Relaxed structures: Pnma NaMgF3(101) on Pm-3m LaAlO3(100)

1 cell of NaMgF3(101) on 4 of LaAlO3(100), with [010] along [010]; the film is strained by +0.0% and −0.3% in the plane and +0.3% along its normal. The learned potential PET-MAD placed the film on the substrate, for up to three pairs of terminations. DFT then relaxed up to 6 Å on each side of the interface, with the rest of the substrate held and the rest of the film rigid, and the same atoms of each slab alone.

The interface (20 Al, 60 F, 20 La, 20 Mg, 20 Na and 60 O atoms), relaxed in r2SCAN+rVV10:
200
Lattice="7.5497 0 0 0 7.5497 0 0 0 51.2" pbc="T T F"
O 5.663 3.775 6.664
O 1.887 1.883 7.969
La 3.934 3.773 7.957
La 7.397 3.777 7.955
O 1.878 5.673 7.97
O 5.656 1.515 8.118
O 5.662 6.032 8.119
La 3.807 -0.001 8.237
La 7.521 7.549 8.237
O 5.663 3.773 9.749
O 1.889 0 9.935
Al 1.887 1.929 9.9
Al 1.886 5.62 9.901
O 0 1.873 9.95
O 3.774 1.874 9.953
Al 5.662 1.863 9.979
O 1.887 3.775 10.035
O 0 5.674 9.955
O 3.774 5.673 9.951
Al 5.662 5.685 9.98
O 5.662 7.548 10.241
O 1.886 1.855 11.849
La 0.015 3.777 11.842
La 3.756 3.777 11.841
O 1.888 5.694 11.849
La 0.033 0.003 11.873
La 3.739 0.002 11.872
O 5.664 2.01 11.851
O 5.661 5.537 11.85
O 1.887 0 13.738
O 5.662 0 13.738
O 0 1.887 13.738
Al 1.887 1.887 13.738
O 3.775 1.887 13.738
Al 5.662 1.887 13.738
O 1.887 3.775 13.738
O 5.662 3.775 13.738
O 0 5.662 13.738
Al 1.887 5.662 13.738
O 3.775 5.662 13.738
Al 5.662 5.662 13.738
La 0 0 15.625
La 3.775 0 15.625
O 1.887 1.887 15.625
O 5.662 1.887 15.625
La 0 3.775 15.625
La 3.775 3.775 15.625
O 1.887 5.662 15.625
O 5.662 5.662 15.625
O 1.887 0 17.513
O 5.662 0 17.513
O 0 1.887 17.513
Al 1.887 1.887 17.513
O 3.775 1.887 17.513
Al 5.662 1.887 17.513
O 1.887 3.775 17.513
O 5.662 3.775 17.513
O 0 5.662 17.513
Al 1.887 5.662 17.513
O 3.775 5.662 17.513
Al 5.662 5.662 17.513
La 0 0 19.4
La 3.775 0 19.4
O 1.887 1.887 19.4
O 5.662 1.887 19.4
La 0 3.775 19.4
La 3.775 3.775 19.4
O 1.887 5.662 19.4
O 5.662 5.662 19.4
O 1.881 0 21.233
O 5.657 3.775 21.213
Al 1.895 1.867 21.271
O 3.777 1.87 21.256
Al 5.656 1.906 21.302
O 7.548 1.882 21.309
O 1.892 3.775 21.32
Al 5.668 5.643 21.302
Al 1.882 5.683 21.271
O 3.777 5.68 21.309
O 7.548 5.667 21.255
O 5.67 0 21.407
La 0.065 3.776 23.149
La 0.053 0.005 23.201
O 1.934 1.789 23.152
O 5.608 2.063 23.23
La 3.712 3.772 23.156
O 5.718 5.485 23.23
O 1.842 5.761 23.151
La 3.723 7.549 23.208
O 1.876 3.775 24.846
O 7.491 1.968 24.927
O 3.831 5.564 24.925
Al 1.889 1.922 25.038
Al 1.899 5.624 25.032
O 1.902 0.001 25.096
O 5.647 0.001 25.102
Al 5.657 1.743 25.056
O 3.836 2.021 25.087
O 7.488 5.558 25.088
Al 5.659 5.808 25.05
Na 0.131 3.809 26.712
Na 0.121 7.538 26.672
F 5.801 2.376 26.788
Na 3.663 3.664 26.835
F 5.53 5.209 26.788
Na 3.645 7.461 26.772
F 1.714 2.112 26.882
F 2.05 5.463 26.876
F 6.097 7.526 28.337
F 3.793 1.534 28.374
F 1.46 7.521 28.515
F 0.016 5.147 28.588
Mg 5.655 1.859 28.738
Mg 5.681 5.636 28.747
Mg 1.929 1.838 28.805
Mg 1.9 5.649 28.816
F 3.797 6.12 28.893
F 0.011 2.162 29.127
F 2.303 3.748 29.084
F 5.291 3.752 29.142
Na 7.544 0.091 30.405
Na 7.541 3.937 30.532
F 5.358 1.434 30.66
F 2.269 1.46 30.69
F 1.546 5.947 30.713
F 6.013 5.973 30.68
Na 3.797 3.43 30.811
Na 3.81 7.305 30.873
F 3.794 5.288 32.105
F 1.517 3.64 32.221
F 6.065 3.64 32.216
F 0.017 1.271 32.348
Mg 1.904 1.753 32.592
Mg 5.68 1.752 32.593
Mg 1.904 5.528 32.592
Mg 5.679 5.527 32.59
F 3.791 2.232 32.836
F 2.289 7.416 32.967
F 5.291 7.417 32.968
F 0.014 5.766 33.075
Na 0.018 3.743 34.232
Na 0.014 0.072 34.339
F 1.525 2.064 34.504
F 6.057 2.068 34.501
F 2.283 5.096 34.476
F 5.302 5.095 34.477
Na 3.794 7.084 34.642
Na 3.791 3.416 34.748
F 3.794 1.391 35.9
F 1.517 7.293 36.017
F 6.065 7.293 36.012
F 0.017 4.924 36.144
Mg 1.904 1.631 36.388
Mg 5.679 1.631 36.386
Mg 1.904 5.406 36.388
Mg 5.68 5.405 36.389
F 3.791 5.885 36.632
F 2.289 3.519 36.763
F 5.291 3.52 36.763
F 0.014 1.869 36.871
Na 0.018 7.396 38.028
Na 0.014 3.725 38.134
F 2.283 1.199 38.272
F 5.302 1.198 38.273
F 1.525 5.717 38.299
F 6.057 5.721 38.297
Na 3.794 3.187 38.437
Na 3.791 7.069 38.544
F 3.793 5.042 39.679
F 1.511 3.393 39.82
F 6.07 3.393 39.815
F 0.018 1.001 39.956
Mg 1.9 1.503 40.188
Mg 5.684 1.502 40.189
Mg 1.91 5.289 40.179
Mg 5.675 5.29 40.178
F 3.792 1.988 40.468
F 2.31 7.171 40.579
F 5.274 7.171 40.582
F 0.017 5.535 40.684
Na 0.016 3.543 41.881
F 1.518 1.806 42.108
F 6.066 1.807 42.106
F 2.279 4.837 42.057
F 5.311 4.833 42.058
Na 0.018 7.333 42.053
Na 3.791 6.932 42.346
Na 3.792 3.166 42.425
F 1.704 7.069 43.701
F 5.885 7.068 43.697
F 3.794 1.224 43.762
F 0.02 4.92 43.813
Mg 1.933 5.141 43.933
Mg 5.656 5.141 43.931
Mg 1.836 1.452 43.98
Mg 5.752 1.451 43.98
F 3.795 5.519 44.309
F 2.176 3.293 44.373
F 5.414 3.293 44.374
F 0.019 1.468 44.57

The strained slab of Pnma NaMgF3(101) alone (60 F, 20 Mg and 20 Na atoms), relaxed in r2SCAN+rVV10:
100
Lattice="7.5497 0 0 0 7.5497 0 0 0 32" pbc="T T F"
Na 0.029 3.91 7.105
Na 0.018 0.62 7.202
F 1.553 2.265 7.17
F 6.04 2.273 7.172
F 2.232 5.376 7.182
F 5.346 5.386 7.182
Na 3.797 3.69 7.405
Na 3.788 7.129 7.396
F 3.795 1.579 8.539
F 1.523 7.53 8.722
F 6.066 7.533 8.725
F 0.018 5.157 8.907
Mg 1.935 1.876 9.066
Mg 5.655 1.878 9.067
Mg 1.906 5.632 9.096
Mg 5.679 5.635 9.095
F 3.792 6.113 9.385
F 0.02 2.106 9.524
F 2.312 3.748 9.469
F 5.274 3.751 9.467
Na 0.022 0.087 10.739
Na 0.02 3.943 10.865
F 2.282 1.447 10.979
F 5.305 1.45 10.979
F 1.532 5.955 11.02
F 6.054 5.958 11.018
Na 3.796 3.436 11.158
Na 3.796 7.312 11.277
F 3.796 5.285 12.422
F 1.519 3.636 12.539
F 6.067 3.636 12.534
F 0.019 1.268 12.666
Mg 1.906 1.75 12.91
Mg 5.682 1.749 12.911
Mg 1.906 5.525 12.909
Mg 5.681 5.524 12.908
F 3.793 2.228 13.154
F 2.291 7.413 13.285
F 5.293 7.413 13.285
F 0.016 5.762 13.393
Na 0.02 3.74 14.55
Na 0.017 0.069 14.656
F 1.527 2.061 14.821
F 6.059 2.065 14.819
F 2.285 5.093 14.794
F 5.304 5.091 14.795
Na 3.796 7.08 14.959
Na 3.793 3.413 15.066
F 3.796 1.387 16.218
F 1.519 7.289 16.334
F 6.067 7.289 16.33
F 0.019 4.921 16.461
Mg 1.906 1.628 16.705
Mg 5.681 1.627 16.704
Mg 1.906 5.403 16.705
Mg 5.682 5.401 16.706
F 3.793 5.881 16.95
F 2.291 3.516 17.081
F 5.293 3.516 17.081
F 0.016 1.865 17.189
Na 0.02 7.392 18.346
Na 0.017 3.721 18.452
F 2.285 1.196 18.59
F 5.304 1.194 18.591
F 1.527 5.713 18.617
F 6.059 5.718 18.615
Na 3.796 3.183 18.755
Na 3.793 7.066 18.862
F 3.795 5.038 19.997
F 1.513 3.389 20.138
F 6.072 3.389 20.133
F 0.019 0.998 20.273
Mg 1.902 1.5 20.506
Mg 5.686 1.498 20.506
Mg 1.912 5.286 20.497
Mg 5.677 5.286 20.496
F 3.794 1.984 20.786
F 2.312 7.168 20.897
F 5.276 7.168 20.899
F 0.019 5.531 21.002
Na 0.018 3.539 22.199
F 1.52 1.802 22.425
F 6.068 1.803 22.424
F 2.281 4.833 22.375
F 5.313 4.83 22.375
Na 0.02 7.33 22.371
Na 3.794 3.163 22.743
Na 3.793 6.929 22.664
F 1.706 7.065 24.019
F 5.887 7.065 24.015
F 3.796 1.22 24.08
F 0.022 4.916 24.131
Mg 5.658 5.138 24.249
Mg 1.838 1.449 24.298
Mg 5.754 1.448 24.297
Mg 1.935 5.138 24.251
F 3.797 5.516 24.626
F 2.178 3.29 24.691
F 5.416 3.29 24.691
F 0.021 1.464 24.888

The interface (20 Al, 60 F, 20 La, 20 Mg, 20 Na and 60 O atoms), relaxed in r2SCAN+rVV10:
200
Lattice="7.5497 0 0 0 7.5497 0 0 0 50.4" pbc="T T F"
O 0.111 2.016 6.943
O 3.663 2.019 6.942
O 0.109 5.532 6.943
O 3.662 5.53 6.942
Al 5.663 1.917 6.997
O 5.663 3.774 7.043
Al 5.663 5.633 6.997
O 5.662 7.549 6.955
Al 1.887 1.713 7.102
Al 1.886 5.838 7.103
O 1.888 0 7.232
La 3.849 0.001 8.824
La 7.475 0.002 8.823
O 5.661 1.831 8.839
O 1.887 2.134 8.847
La 3.841 3.777 8.818
La 7.483 3.776 8.818
O 1.887 5.41 8.845
O 5.661 5.715 8.839
O 1.886 7.548 10.612
Al 1.888 1.913 10.729
O 3.782 1.868 10.727
Al 5.662 1.879 10.748
O 7.543 1.874 10.727
O 5.661 3.774 10.697
Al 1.888 5.634 10.729
O 3.781 5.678 10.727
Al 5.662 5.668 10.747
O 7.543 5.672 10.727
O 5.666 7.549 10.757
O 1.892 3.774 10.863
La 0 0 12.61
La 3.775 0 12.61
O 1.887 1.887 12.61
O 5.662 1.887 12.61
La 0 3.775 12.61
La 3.775 3.775 12.61
O 1.887 5.662 12.61
O 5.662 5.662 12.61
O 1.887 0 14.497
O 5.662 0 14.497
O 0 1.887 14.497
Al 1.887 1.887 14.497
O 3.775 1.887 14.497
Al 5.662 1.887 14.497
O 1.887 3.775 14.497
O 5.662 3.775 14.497
O 0 5.662 14.497
Al 1.887 5.662 14.497
O 3.775 5.662 14.497
Al 5.662 5.662 14.497
La 0 0 16.385
La 3.775 0 16.385
O 1.887 1.887 16.385
O 5.662 1.887 16.385
La 0 3.775 16.385
La 3.775 3.775 16.385
O 1.887 5.662 16.385
O 5.662 5.662 16.385
O 1.887 0 18.272
O 5.662 0 18.272
O 0 1.887 18.272
Al 1.887 1.887 18.272
O 3.775 1.887 18.272
Al 5.662 1.887 18.272
O 1.887 3.775 18.272
O 5.662 3.775 18.272
O 0 5.662 18.272
Al 1.887 5.662 18.272
O 3.775 5.662 18.272
Al 5.662 5.662 18.272
La 3.799 0.002 20.153
O 5.635 1.836 20.173
O 1.914 1.983 20.161
La 3.777 3.774 20.155
La 7.549 3.775 20.163
O 1.863 5.566 20.162
O 5.68 5.717 20.176
La 7.537 7.545 20.153
O 1.931 7.546 21.812
O 7.54 1.845 22.01
Al 1.878 1.855 22.037
O 5.702 3.776 21.976
O 3.777 5.625 22.038
Al 1.891 5.689 22.042
O 3.785 1.913 22.12
Al 5.676 1.901 22.098
Al 5.656 5.651 22.105
O 7.539 5.697 22.111
O 5.615 0.003 22.174
O 1.856 3.775 22.171
O 1.798 1.577 23.886
La 0.105 3.76 23.938
La 3.777 3.763 23.892
O 1.915 5.987 23.91
La 0.045 7.542 23.913
La 3.679 7.545 23.909
O 5.76 2.023 24.071
O 5.583 5.566 24.07
O 2.008 3.776 25.193
F 3.723 1.537 25.907
F 1.373 0.034 26.041
F 6.064 0.024 25.952
F 7.486 5.234 26.061
Mg 5.609 1.908 26.152
Mg 5.607 5.682 26.152
F 3.717 6.172 26.225
F 5.108 3.799 26.319
Mg 1.883 5.457 26.326
Mg 1.905 2.133 26.356
F 7.48 2.345 26.413
F 2.154 3.815 27.534
Na 7.543 0.138 27.948
F 5.339 1.585 28.111
F 5.865 5.923 28.118
F 2.086 1.389 28.205
Na 0.017 4.014 28.16
F 1.488 6.097 28.228
Na 3.664 7.364 28.347
Na 4.042 3.554 28.411
F 3.716 5.377 29.638
F 5.967 3.717 29.717
F 7.48 1.337 29.861
F 1.319 3.714 29.954
Mg 1.831 1.832 30.112
Mg 5.617 1.814 30.115
Mg 1.83 5.6 30.116
Mg 5.592 5.617 30.108
F 3.732 2.313 30.308
F 5.194 7.496 30.432
F 7.465 5.883 30.546
F 2.21 7.492 30.536
Na 7.504 3.815 31.77
Na 7.501 0.144 31.877
F 1.462 2.136 32.042
F 5.993 2.14 32.04
F 2.22 5.168 32.015
F 5.239 5.167 32.016
Na 3.731 7.155 32.18
Na 3.727 3.488 32.286
F 3.73 1.463 33.439
F 1.454 7.364 33.555
F 6.002 7.364 33.55
F 7.503 4.996 33.682
Mg 1.841 1.703 33.926
Mg 5.615 1.702 33.924
Mg 1.841 5.478 33.926
Mg 5.616 5.477 33.927
F 3.728 5.956 34.17
F 2.226 3.591 34.302
F 5.228 3.591 34.302
F 7.5 1.941 34.41
Na 7.504 7.468 35.566
Na 7.501 3.797 35.673
F 2.22 1.271 35.81
F 5.239 1.27 35.812
F 1.462 5.789 35.838
F 5.993 5.793 35.836
Na 3.731 3.259 35.976
Na 3.727 7.141 36.082
F 3.73 5.115 37.234
F 6.002 3.467 37.346
F 1.454 3.467 37.351
F 7.503 1.099 37.478
Mg 1.841 1.581 37.722
Mg 5.616 1.58 37.723
Mg 1.841 5.356 37.722
Mg 5.615 5.355 37.72
F 3.728 2.059 37.966
F 2.226 7.244 38.097
F 5.228 7.244 38.098
F 7.5 5.593 38.205
Na 7.502 3.566 39.347
Na 7.503 7.442 39.473
F 2.219 4.929 39.608
F 5.239 4.926 39.608
F 1.464 1.877 39.653
F 5.993 1.878 39.652
Na 3.728 6.931 39.759
Na 3.725 3.242 39.879
F 3.729 1.218 41.11
F 7.504 4.769 41.236
F 1.43 7.133 41.182
F 6.025 7.132 41.178
Mg 1.843 5.247 41.528
Mg 5.615 5.245 41.527
Mg 1.812 1.458 41.561
Mg 5.647 1.458 41.56
F 3.729 5.72 41.725
F 5.235 3.35 41.904
F 2.225 3.35 41.903
F 7.503 1.754 42.099
Na 7.505 3.747 43.224
Na 7.499 7.176 43.211
Na 3.73 2.724 43.434
F 5.938 5.484 43.45
F 2.194 1.081 43.466
F 5.267 1.078 43.467
F 1.518 5.483 43.45
Na 3.728 6.988 43.51

The strained slab of Pnma NaMgF3(101) alone (60 F, 20 Mg and 20 Na atoms), relaxed in r2SCAN+rVV10:
100
Lattice="7.5497 0 0 0 7.5497 0 0 0 32" pbc="T T F"
F 3.734 1.866 7.115
F 1.574 0.036 7.312
F 5.894 0.037 7.308
F 7.51 5.353 7.39
Mg 1.918 1.879 7.697
Mg 5.552 1.879 7.695
Mg 1.821 5.737 7.749
Mg 5.649 5.738 7.747
F 7.51 2.102 7.938
F 3.735 5.954 7.888
F 2.047 3.81 8.009
F 5.422 3.811 8.005
Na 7.511 0.165 9.259
Na 7.511 3.933 9.336
F 2.236 1.519 9.578
F 5.234 1.52 9.577
Na 3.74 3.558 9.624
F 1.477 6.056 9.63
F 5.99 6.059 9.628
Na 3.737 7.341 9.801
F 3.736 5.353 11.001
F 1.44 3.712 11.103
F 6.029 3.713 11.098
F 7.51 1.342 11.216
Mg 1.854 1.831 11.495
Mg 5.617 1.832 11.494
Mg 1.843 5.595 11.505
Mg 5.629 5.596 11.504
F 3.736 2.339 11.724
F 2.242 7.491 11.875
F 5.23 7.492 11.875
F 7.51 5.839 12.008
Na 7.512 3.813 13.144
Na 7.509 0.142 13.251
F 1.47 2.135 13.416
F 6.002 2.139 13.414
F 2.228 5.167 13.388
F 5.247 5.165 13.389
Na 3.739 7.154 13.554
Na 3.735 3.487 13.66
F 3.739 1.461 14.812
F 1.462 7.363 14.929
F 6.01 7.363 14.924
F 7.512 4.994 15.056
Mg 1.849 1.702 15.3
Mg 5.624 1.701 15.298
Mg 1.849 5.476 15.3
Mg 5.624 5.475 15.301
F 3.736 5.955 15.544
F 2.234 3.59 15.675
F 5.236 3.59 15.675
F 7.509 1.939 15.783
Na 7.512 7.466 16.94
Na 7.509 3.795 17.047
F 2.228 1.27 17.184
F 5.247 1.268 17.185
F 1.47 5.787 17.211
F 6.002 5.791 17.209
Na 3.739 3.257 17.349
Na 3.735 7.139 17.456
F 3.739 5.114 18.608
F 1.462 3.466 18.725
F 6.01 3.466 18.72
F 7.512 1.097 18.852
Mg 1.849 1.579 19.096
Mg 5.624 1.578 19.096
Mg 1.849 5.354 19.096
Mg 5.624 5.354 19.094
F 3.736 2.058 19.34
F 2.234 7.242 19.471
F 5.236 7.243 19.471
F 7.509 5.592 19.579
Na 7.511 3.564 20.721
Na 7.511 7.441 20.847
F 1.473 1.875 21.027
F 6.001 1.876 21.026
F 2.227 4.928 20.982
F 5.248 4.925 20.982
Na 3.736 6.929 21.133
Na 3.734 3.24 21.253
F 3.738 1.216 22.483
F 7.512 4.767 22.61
F 1.439 7.131 22.555
F 6.034 7.131 22.552
Mg 1.82 1.457 22.934
Mg 5.655 1.456 22.934
Mg 1.851 5.245 22.902
Mg 5.623 5.244 22.901
F 3.737 5.718 23.099
F 2.233 3.349 23.277
F 5.244 3.348 23.278
F 7.512 1.752 23.472
Na 7.513 3.745 24.598
Na 7.508 7.175 24.585
F 2.202 1.08 24.84
F 5.275 1.077 24.84
Na 3.739 2.723 24.808
F 1.527 5.481 24.824
F 5.946 5.482 24.823
Na 3.737 6.986 24.883

The interface (20 Al, 60 F, 20 La, 20 Mg, 20 Na and 60 O atoms), relaxed in r2SCAN+rVV10:
200
Lattice="7.5497 0 0 0 7.5497 0 0 0 51.2" pbc="T T F"
O 5.663 3.775 6.708
O 1.887 1.883 8.013
La 3.934 3.773 8.001
La 7.397 3.777 7.999
O 1.878 5.673 8.014
O 5.656 1.515 8.162
O 5.662 6.032 8.163
La 3.807 -0.001 8.281
La 7.521 7.549 8.281
O 5.663 3.773 9.793
Al 1.887 1.929 9.944
Al 1.886 5.62 9.945
O 1.889 0 9.979
O 0 1.873 9.994
O 3.774 1.874 9.997
Al 5.662 1.863 10.023
O 0 5.674 9.999
O 3.774 5.673 9.995
Al 5.662 5.685 10.024
O 1.887 3.775 10.079
O 5.662 7.548 10.285
La 0.033 0.003 11.917
La 3.739 0.002 11.916
O 1.886 1.855 11.893
O 5.664 2.01 11.895
La 0.015 3.777 11.886
La 3.756 3.777 11.885
O 5.661 5.537 11.894
O 1.888 5.694 11.893
O 1.887 0 13.782
O 5.662 0 13.782
O 0 1.887 13.782
Al 1.887 1.887 13.782
O 3.775 1.887 13.782
Al 5.662 1.887 13.782
O 1.887 3.775 13.782
O 5.662 3.775 13.782
O 0 5.662 13.782
Al 1.887 5.662 13.782
O 3.775 5.662 13.782
Al 5.662 5.662 13.782
La 0 0 15.669
La 3.775 0 15.669
O 1.887 1.887 15.669
O 5.662 1.887 15.669
La 0 3.775 15.669
La 3.775 3.775 15.669
O 1.887 5.662 15.669
O 5.662 5.662 15.669
O 1.887 0 17.557
O 5.662 0 17.557
O 0 1.887 17.557
Al 1.887 1.887 17.557
O 3.775 1.887 17.557
Al 5.662 1.887 17.557
O 1.887 3.775 17.557
O 5.662 3.775 17.557
O 0 5.662 17.557
Al 1.887 5.662 17.557
O 3.775 5.662 17.557
Al 5.662 5.662 17.557
La 0 0 19.444
La 3.775 0 19.444
O 1.887 1.887 19.444
O 5.662 1.887 19.444
La 0 3.775 19.444
La 3.775 3.775 19.444
O 1.887 5.662 19.444
O 5.662 5.662 19.444
O 5.667 3.774 21.197
O 1.891 0.001 21.27
Al 1.888 1.882 21.311
O 3.778 1.881 21.348
Al 5.662 1.92 21.347
O 7.546 1.874 21.349
O 1.884 3.776 21.348
Al 5.662 5.629 21.349
Al 1.887 5.669 21.31
O 3.777 5.669 21.348
O 7.547 5.676 21.348
O 5.659 0 21.473
La 0.09 0.003 23.227
La 3.686 0.002 23.228
O 1.888 1.824 23.195
La 0.063 3.776 23.236
La 3.712 3.776 23.236
O 1.887 5.729 23.198
O 5.662 2.2 23.286
O 5.662 5.348 23.282
O 5.663 7.547 24.669
O 1.888 3.776 24.857
O 1.887 0.006 25.01
Al 5.663 1.677 25.038
Al 5.662 5.868 25.042
Al 1.887 1.915 25.069
Al 1.887 5.644 25.062
O 3.848 1.961 25.182
O 7.477 1.962 25.182
O 3.862 5.583 25.182
O 7.462 5.581 25.183
F 5.663 1.523 26.926
F 1.888 5.514 26.925
F 1.888 2.075 27.028
F 5.663 5.986 27.007
Mg 3.793 1.888 27.262
Mg 7.533 1.887 27.263
F 4.181 3.769 27.331
F 7.145 3.768 27.333
Mg 0.01 5.632 27.26
Mg 3.766 5.634 27.26
F 0.164 7.536 27.744
F 3.612 7.537 27.745
Na 5.665 0.169 29.052
Na 5.664 3.745 29.065
F 4.099 2.103 29.233
F 7.223 2.098 29.233
F 0.339 5.348 29.221
F 3.438 5.35 29.221
Na 1.888 7.241 29.269
Na 1.894 3.618 29.434
F 1.888 1.527 30.621
F 4.217 7.447 30.815
F 7.11 7.446 30.818
F 5.663 5.069 30.878
Mg 0.009 1.769 31.137
Mg 3.768 1.769 31.137
Mg 0.002 5.576 31.144
Mg 3.775 5.578 31.143
F 1.889 6.066 31.373
F 0.405 3.675 31.471
F 3.373 3.676 31.471
F 5.663 2.07 31.597
Na 5.664 0.004 32.788
Na 5.661 3.883 32.895
F 0.38 1.358 33.033
F 3.399 1.356 33.034
F 4.154 5.88 33.058
F 7.172 5.876 33.06
Na 1.891 3.345 33.198
Na 1.887 7.228 33.304
F 1.891 5.202 34.457
F 4.162 3.554 34.569
F 7.164 3.554 34.573
F 5.664 1.186 34.7
Mg 0.001 1.668 34.944
Mg 3.776 1.666 34.945
Mg 0.001 5.443 34.944
Mg 3.776 5.442 34.942
F 1.888 2.146 35.188
F 0.386 7.331 35.32
F 3.388 7.331 35.32
F 5.661 5.68 35.428
Na 5.664 3.657 36.584
Na 5.661 7.536 36.691
F 0.38 5.011 36.829
F 3.399 5.009 36.83
F 4.154 1.983 36.854
F 7.172 1.979 36.856
Na 1.891 6.998 36.994
Na 1.887 3.331 37.1
F 1.891 1.305 38.253
F 4.162 7.207 38.364
F 7.164 7.207 38.369
F 5.664 4.838 38.496
Mg 0.001 1.546 38.74
Mg 3.776 1.545 38.738
Mg 0.001 5.32 38.74
Mg 3.776 5.319 38.741
F 1.888 5.799 38.984
F 0.386 3.434 39.115
F 3.388 3.434 39.116
F 5.661 1.783 39.224
Na 5.663 7.305 40.365
Na 5.663 3.632 40.491
F 0.379 1.119 40.627
F 3.4 1.116 40.627
F 4.153 5.617 40.67
F 7.175 5.616 40.671
Na 1.889 3.12 40.777
Na 1.886 6.981 40.897
F 1.89 4.957 42.128
F 4.186 3.322 42.196
F 7.14 3.322 42.2
F 5.664 0.958 42.254
Mg 0.003 1.436 42.546
Mg 3.776 1.435 42.545
Mg 3.807 5.197 42.578
Mg 7.522 5.198 42.579
F 1.889 1.909 42.743
F 0.385 7.09 42.921
F 3.396 7.089 42.922
F 5.664 5.493 43.117
Na 5.66 3.366 44.229
Na 5.666 7.486 44.242
F 4.098 1.674 44.468
F 7.229 1.673 44.469
Na 1.889 3.178 44.528
F 0.354 4.821 44.484
F 3.427 4.818 44.485
Na 1.891 6.464 44.452
